Relaxed structures: SrMg5P4

In SrMg5P4, every P atom was replaced by As, Sb or Bi. Each began in the structure of SrMg5P4, and the atoms and the lattice relaxed within its symmetry.

SrMg5P4 (P-3m1), relaxed in rMS-RPBEl (VASP):
{"group": "P-3m1", "cell": {"a": 4.26, "c": 13.909}, "sites": [["Mg", "1b", 0, 0, 0.5], ["Mg", "2d", "1/3", "2/3", 0.1978], ["Mg", "2d", "1/3", "2/3", 0.6653], ["P", "2d", "1/3", "2/3", 0.3899], ["P", "2d", "1/3", "2/3", 0.858], ["Sr", "1a", 0, 0, 0]]}

SrMg5P4 (P-3m1), relaxed in vdW-DF (SIESTA):
{"group": "P-3m1", "cell": {"a": 4.289, "c": 14.013}, "sites": [["Mg", "1b", 0, 0, 0.5], ["Mg", "2d", "1/3", "2/3", 0.197], ["Mg", "2d", "1/3", "2/3", 0.6667], ["P", "2d", "1/3", "2/3", 0.3892], ["P", "2d", "1/3", "2/3", 0.8594], ["Sr", "1a", 0, 0, 0]]}

SrMg5As4 (P-3m1), relaxed in PBEsol (VASP):
{"group": "P-3m1", "cell": {"a": 4.332, "c": 14.022}, "sites": [["As", "2d", "1/3", "2/3", 0.3921], ["As", "2d", "1/3", "2/3", 0.8626], ["Mg", "1b", 0, 0, 0.5], ["Mg", "2d", "1/3", "2/3", 0.1966], ["Mg", "2d", "1/3", "2/3", 0.6679], ["Sr", "1a", 0, 0, 0]]}

SrMg5As4 (P-3m1), relaxed in rMS-RPBEl (VASP):
{"group": "P-3m1", "cell": {"a": 4.387, "c": 14.278}, "sites": [["As", "2d", "1/3", "2/3", 0.3912], ["As", "2d", "1/3", "2/3", 0.8601], ["Mg", "1b", 0, 0, 0.5], ["Mg", "2d", "1/3", "2/3", 0.1977], ["Mg", "2d", "1/3", "2/3", 0.6669], ["Sr", "1a", 0, 0, 0]]}

SrMg5As4 (P-3m1), relaxed in vdW-DF (SIESTA):
{"group": "P-3m1", "cell": {"a": 4.431, "c": 14.432}, "sites": [["As", "2d", "1/3", "2/3", 0.3897], ["As", "2d", "1/3", "2/3", 0.862], ["Mg", "1b", 0, 0, 0.5], ["Mg", "2d", "1/3", "2/3", 0.1966], ["Mg", "2d", "1/3", "2/3", 0.6691], ["Sr", "1a", 0, 0, 0]]}

SrMg5Sb4 (P-3m1), relaxed in PBEsol (VASP):
{"group": "P-3m1", "cell": {"a": 4.628, "c": 14.959}, "sites": [["Mg", "1b", 0, 0, 0.5], ["Mg", "2d", "1/3", "2/3", 0.1971], ["Mg", "2d", "1/3", "2/3", 0.6726], ["Sb", "2d", "1/3", "2/3", 0.3931], ["Sb", "2d", "1/3", "2/3", 0.8666], ["Sr", "1a", 0, 0, 0]]}

SrMg5Sb4 (P-3m1), relaxed in rMS-RPBEl (VASP):
{"group": "P-3m1", "cell": {"a": 4.695, "c": 15.229}, "sites": [["Mg", "1b", 0, 0, 0.5], ["Mg", "2d", "1/3", "2/3", 0.1983], ["Mg", "2d", "1/3", "2/3", 0.6709], ["Sb", "2d", "1/3", "2/3", 0.393], ["Sb", "2d", "1/3", "2/3", 0.8636], ["Sr", "1a", 0, 0, 0]]}

SrMg5Sb4 (P-3m1), relaxed in vdW-DF (SIESTA):
{"group": "P-3m1", "cell": {"a": 4.735, "c": 15.454}, "sites": [["Mg", "1b", 0, 0, 0.5], ["Mg", "2d", "1/3", "2/3", 0.1966], ["Mg", "2d", "1/3", "2/3", 0.6747], ["Sb", "2d", "1/3", "2/3", 0.3899], ["Sb", "2d", "1/3", "2/3", 0.8663], ["Sr", "1a", 0, 0, 0]]}

SrMg5Bi4 (P-3m1), relaxed in rMS-RPBEl (VASP):
{"group": "P-3m1", "cell": {"a": 4.796, "c": 15.46}, "sites": [["Bi", "2d", "1/3", "2/3", 0.3963], ["Bi", "2d", "1/3", "2/3", 0.8659], ["Mg", "1b", 0, 0, 0.5], ["Mg", "2d", "1/3", "2/3", 0.1996], ["Mg", "2d", "1/3", "2/3", 0.6728], ["Sr", "1a", 0, 0, 0]]}

SrMg5Bi4 (P-3m1), relaxed in vdW-DF (SIESTA):
{"group": "P-3m1", "cell": {"a": 4.844, "c": 15.77}, "sites": [["Bi", "2d", "1/3", "2/3", 0.3923], ["Bi", "2d", "1/3", "2/3", 0.869], ["Mg", "1b", 0, 0, 0.5], ["Mg", "2d", "1/3", "2/3", 0.1974], ["Mg", "2d", "1/3", "2/3", 0.6773], ["Sr", "1a", 0, 0, 0]]}

SrMg5As4 (P-3m1), held on the lattice of SrMg5P4, relaxed in r2SCAN (VASP):
{"group": "P-3m1", "cell": {"a": 4.216, "c": 13.784}, "sites": [["As", "2d", "1/3", "2/3", 0.3923], ["As", "2d", "1/3", "2/3", 0.8615], ["Mg", "1b", 0, 0, 0.5], ["Mg", "2d", "1/3", "2/3", 0.1979], ["Mg", "2d", "1/3", "2/3", 0.6676], ["Sr", "1a", 0, 0, 0]]}

SrMg5As4 (P-3m1), held on the lattice of SrMg5P4, relaxed in PBEsol (VASP):
{"group": "P-3m1", "cell": {"a": 4.209, "c": 13.653}, "sites": [["As", "2d", "1/3", "2/3", 0.3941], ["As", "2d", "1/3", "2/3", 0.8641], ["Mg", "1b", 0, 0, 0.5], ["Mg", "2d", "1/3", "2/3", 0.1972], ["Mg", "2d", "1/3", "2/3", 0.6681], ["Sr", "1a", 0, 0, 0]]}

SrMg5As4 (P-3m1), held on the lattice of SrMg5P4, relaxed in rMS-RPBEl (VASP):
{"group": "P-3m1", "cell": {"a": 4.26, "c": 13.909}, "sites": [["As", "2d", "1/3", "2/3", 0.3932], ["As", "2d", "1/3", "2/3", 0.8617], ["Mg", "1b", 0, 0, 0.5], ["Mg", "2d", "1/3", "2/3", 0.1981], ["Mg", "2d", "1/3", "2/3", 0.6672], ["Sr", "1a", 0, 0, 0]]}

SrMg5As4 (P-3m1), held on the lattice of SrMg5P4, relaxed in vdW-DF (SIESTA):
{"group": "P-3m1", "cell": {"a": 4.289, "c": 14.015}, "sites": [["As", "2d", "1/3", "2/3", 0.3921], ["As", "2d", "1/3", "2/3", 0.8631], ["Mg", "1b", 0, 0, 0.5], ["Mg", "2d", "1/3", "2/3", 0.1973], ["Mg", "2d", "1/3", "2/3", 0.6689], ["Sr", "1a", 0, 0, 0]]}
